Relaxed structures: P-3m1 CaZn2P2(0001) on Cmce LaOS(110)

6 cells of CaZn2P2(0001) on 2 of LaOS(110), with [1-100] along [1-10]; the film is strained by +4.3% and −1.4% in the plane and −0.6% along its normal. The learned potential PET-MAD placed the film on the substrate, for up to three pairs of terminations. DFT then relaxed up to 6 Å on each side of the interface, with the rest of the substrate held and the rest of the film rigid, and the same atoms of each slab alone.

The interface (24 Ca, 28 La, 28 O, 48 P, 28 S and 48 Zn atoms), relaxed in r2SCAN+rVV10:
204
Lattice="0 7.23 0 -11.8452 0 0 0 0 60.48" pbc="T T F"
S -8.017 0.259 7.748
S -2.094 0.259 7.748
La -11.835 5.305 8.085
La -5.913 5.305 8.085
O -7.3 3.823 8.742
O -1.377 3.823 8.742
O -10.489 3.751 8.809
O -4.566 3.751 8.809
S -9.521 7.078 9.175
S -3.599 7.078 9.175
La -5.96 2.023 9.512
La -0.038 2.023 9.512
La -8.891 4.139 10.423
La -2.968 4.139 10.423
S -6.635 6.43 10.676
S -0.712 6.43 10.676
O -7.408 2.459 11.3
O -1.486 2.459 11.3
O -10.376 2.421 11.37
O -4.453 2.421 11.37
S -11.066 5.774 12.014
S -5.143 5.774 12.014
La -8.893 0.781 12.198
La -2.97 0.781 12.198
La -5.923 2.924 13.155
La 0 2.924 13.155
S -8.143 5.163 13.35
S -2.221 5.163 13.35
O -7.403 1.258 13.995
O -1.481 1.258 13.995
O -10.364 1.231 14.054
O -4.442 1.231 14.054
S -9.624 4.556 14.699
S -3.702 4.556 14.699
La -5.923 6.795 14.895
La 0 6.795 14.895
La -8.884 1.709 15.858
La -2.961 1.709 15.858
S -6.663 3.948 16.054
S -0.741 3.948 16.054
O -7.403 0.043 16.698
O -1.481 0.043 16.698
O -10.364 0.016 16.758
O -4.442 0.016 16.758
S -11.104 3.342 17.402
S -5.182 3.342 17.402
La -8.884 5.58 17.598
La -2.961 5.58 17.598
La -5.923 0.494 18.562
La 0 0.494 18.562
S -8.143 2.733 18.757
S -2.221 2.733 18.757
O -7.403 6.058 19.402
O -1.481 6.058 19.402
O -10.364 6.032 19.461
O -4.442 6.032 19.461
S -9.624 2.127 20.106
S -3.702 2.127 20.106
La -5.923 4.365 20.301
La 0 4.365 20.301
La -8.877 6.505 21.251
La -2.966 6.5 21.272
S -6.66 1.516 21.445
S -0.776 1.499 21.521
O -7.417 4.843 22.071
O -1.468 4.87 22.124
O -10.382 4.831 22.167
O -4.446 4.824 22.154
S -11.081 0.854 22.796
S -5.175 0.868 22.775
La -8.889 3.157 23.054
La -2.992 3.161 23.091
La -5.95 5.235 23.934
La -11.832 5.266 23.963
S -8.136 0.286 24.137
S -2.298 0.207 24.407
O -7.321 3.545 24.672
O -4.585 3.473 24.721
O -1.386 3.578 24.748
O -10.46 3.546 24.797
La -0.004 2.015 25.429
La -5.979 1.987 25.484
S -3.968 6.874 25.546
S -9.448 7.004 25.705
Zn -4.112 0.009 27.847
Zn -8.3 7.213 27.763
Zn -10.095 3.707 28.036
Zn -2.275 3.695 27.992
Zn -6.215 3.794 28.171
Zn -0.279 7.201 28.244
P -6.219 6.131 28.331
P -8.144 2.451 28.363
P -4.246 2.471 28.383
P -0.27 2.425 28.455
P -10.19 6.012 28.645
P -2.218 6.019 28.581
Ca -6.208 1.227 30.235
Ca -10.091 1.24 30.324
Ca -2.303 1.24 30.324
Ca -8.169 4.908 30.337
Ca -4.23 4.907 30.321
Ca -0.288 4.832 30.408
P -8.165 0.041 32.094
P -4.238 0.04 32.088
P -0.28 0.046 32.097
P -10.14 3.643 32.096
P -6.2 3.65 32.077
P -2.267 3.642 32.095
Zn -8.176 2.424 32.784
Zn -4.228 2.424 32.784
Zn -0.28 2.424 32.784
Zn -10.151 6.039 32.784
Zn -6.202 6.039 32.784
Zn -2.254 6.039 32.784
Zn -8.176 0.054 34.594
Zn -4.228 0.054 34.594
Zn -0.279 0.054 34.594
Zn -10.15 3.67 34.594
Zn -6.202 3.67 34.594
Zn -2.254 3.67 34.594
P -8.176 2.444 35.286
P -4.228 2.444 35.286
P -0.28 2.444 35.286
P -10.151 6.059 35.286
P -6.202 6.059 35.286
P -2.254 6.059 35.286
Ca -10.151 1.24 37.062
Ca -6.202 1.24 37.062
Ca -2.254 1.24 37.062
Ca -8.176 4.855 37.062
Ca -4.228 4.855 37.062
Ca -0.28 4.855 37.062
P -8.176 0.036 38.839
P -4.228 0.036 38.839
P -0.279 0.036 38.839
P -10.15 3.651 38.839
P -6.202 3.651 38.839
P -2.253 3.651 38.839
Zn -8.176 2.424 39.532
Zn -4.228 2.424 39.532
Zn -0.28 2.424 39.532
Zn -10.151 6.039 39.532
Zn -6.202 6.039 39.532
Zn -2.254 6.039 39.532
Zn -8.176 0.054 41.341
Zn -4.228 0.054 41.341
Zn -0.279 0.054 41.341
Zn -10.15 3.67 41.341
Zn -6.202 3.67 41.341
Zn -2.254 3.67 41.341
P -8.176 2.444 42.034
P -4.228 2.444 42.034
P -0.28 2.444 42.034
P -10.151 6.059 42.034
P -6.202 6.059 42.034
P -2.254 6.059 42.034
Ca -10.151 1.24 43.81
Ca -6.202 1.24 43.81
Ca -2.254 1.24 43.81
Ca -8.176 4.855 43.81
Ca -4.228 4.855 43.81
Ca -0.28 4.855 43.81
P -8.176 0.036 45.587
P -4.228 0.036 45.587
P -0.279 0.036 45.587
P -10.15 3.651 45.587
P -6.202 3.651 45.587
P -2.253 3.651 45.587
Zn -8.176 2.424 46.28
Zn -4.228 2.424 46.28
Zn -0.28 2.424 46.28
Zn -10.151 6.039 46.28
Zn -6.202 6.039 46.28
Zn -2.254 6.039 46.28
Zn -8.176 0.054 48.089
Zn -4.228 0.054 48.089
Zn -0.279 0.054 48.089
Zn -10.15 3.67 48.089
Zn -6.202 3.67 48.089
Zn -2.254 3.67 48.089
P -8.177 2.436 48.772
P -4.229 2.436 48.772
P -0.28 2.436 48.772
P -10.151 6.051 48.772
P -6.203 6.051 48.772
P -2.254 6.051 48.772
Ca -10.152 1.219 50.53
Ca -6.204 1.219 50.53
Ca -2.256 1.219 50.53
Ca -8.178 4.834 50.53
Ca -4.23 4.834 50.53
Ca -0.281 4.834 50.53
P -8.179 0.044 52.43
P -4.231 0.044 52.43
P -0.282 0.044 52.43
P -10.153 3.659 52.43
P -6.205 3.659 52.43
P -2.256 3.659 52.43
Zn -8.178 2.425 52.772
Zn -4.23 2.425 52.772
Zn -0.281 2.425 52.772
Zn -10.152 6.04 52.772
Zn -6.204 6.04 52.772
Zn -2.256 6.04 52.772

The strained slab of P-3m1 CaZn2P2(0001) alone (24 Ca, 48 P and 48 Zn atoms), relaxed in r2SCAN+rVV10:
120
Lattice="0 7.23 0 -11.8452 0 0 0 0 38.4" pbc="T T F"
Zn -8.174 0.017 6.86
Zn -4.226 0.017 6.861
Zn -0.278 0.017 6.86
Zn -10.149 3.632 6.86
Zn -6.2 3.632 6.86
Zn -2.252 3.632 6.86
P -8.175 2.405 7.194
P -4.226 2.406 7.194
P -0.277 2.405 7.194
P -10.149 6.021 7.194
P -6.2 6.02 7.194
P -2.252 6.021 7.194
Ca -10.148 1.23 9.089
Ca -6.2 1.23 9.089
Ca -2.252 1.23 9.089
Ca -8.174 4.845 9.089
Ca -4.226 4.845 9.089
Ca -0.278 4.845 9.088
P -8.173 0.012 10.859
P -4.225 0.012 10.859
P -0.277 0.012 10.859
P -10.148 3.627 10.859
P -6.199 3.627 10.859
P -2.251 3.627 10.859
Zn -8.173 2.399 11.548
Zn -4.225 2.399 11.548
Zn -0.276 2.399 11.548
Zn -10.147 6.014 11.548
Zn -6.199 6.014 11.548
Zn -2.251 6.014 11.548
Zn -8.173 0.029 13.358
Zn -4.224 0.029 13.358
Zn -0.276 0.029 13.358
Zn -10.147 3.644 13.358
Zn -6.199 3.644 13.358
Zn -2.25 3.644 13.358
P -8.173 2.418 14.05
P -4.225 2.418 14.05
P -0.276 2.418 14.05
P -10.147 6.034 14.05
P -6.199 6.034 14.05
P -2.251 6.034 14.05
Ca -10.147 1.214 15.826
Ca -6.199 1.214 15.826
Ca -2.251 1.214 15.826
Ca -8.173 4.829 15.826
Ca -4.225 4.829 15.826
Ca -0.276 4.829 15.826
P -8.172 0.011 17.604
P -4.224 0.011 17.604
P -0.276 0.011 17.604
P -10.147 3.626 17.604
P -6.198 3.626 17.604
P -2.25 3.626 17.604
Zn -8.173 2.399 18.296
Zn -4.225 2.399 18.296
Zn -0.276 2.399 18.296
Zn -10.147 6.014 18.296
Zn -6.199 6.014 18.296
Zn -2.251 6.014 18.296
Zn -8.173 0.029 20.106
Zn -4.224 0.029 20.106
Zn -0.276 0.029 20.106
Zn -10.147 3.644 20.106
Zn -6.199 3.644 20.106
Zn -2.25 3.644 20.106
P -8.173 2.418 20.798
P -4.225 2.418 20.798
P -0.276 2.418 20.798
P -10.147 6.034 20.798
P -6.199 6.034 20.798
P -2.251 6.034 20.798
Ca -10.147 1.214 22.574
Ca -6.199 1.214 22.574
Ca -2.251 1.214 22.574
Ca -8.173 4.829 22.574
Ca -4.225 4.829 22.574
Ca -0.276 4.829 22.574
P -8.172 0.011 24.351
P -4.224 0.011 24.351
P -0.276 0.011 24.351
P -10.147 3.626 24.351
P -6.198 3.626 24.351
P -2.25 3.626 24.351
Zn -8.173 2.399 25.044
Zn -4.225 2.399 25.044
Zn -0.276 2.399 25.044
Zn -10.147 6.014 25.044
Zn -6.199 6.014 25.044
Zn -2.251 6.014 25.044
Zn -8.173 0.029 26.853
Zn -4.224 0.029 26.853
Zn -0.276 0.029 26.853
Zn -10.147 3.644 26.853
Zn -6.199 3.644 26.853
Zn -2.25 3.644 26.853
P -8.174 2.41 27.536
P -4.225 2.41 27.536
P -0.277 2.41 27.536
P -10.148 6.026 27.536
P -6.199 6.026 27.536
P -2.251 6.026 27.536
Ca -10.149 1.194 29.294
Ca -6.201 1.194 29.294
Ca -2.252 1.194 29.294
Ca -8.175 4.809 29.294
Ca -4.226 4.809 29.294
Ca -0.278 4.809 29.294
P -8.176 0.019 31.194
P -4.227 0.019 31.194
P -0.279 0.019 31.194
P -10.15 3.634 31.194
P -6.202 3.634 31.194
P -2.253 3.634 31.194
Zn -8.175 2.4 31.536
Zn -4.226 2.4 31.536
Zn -0.278 2.4 31.536
Zn -10.149 6.015 31.536
Zn -6.201 6.015 31.536
Zn -2.252 6.015 31.536
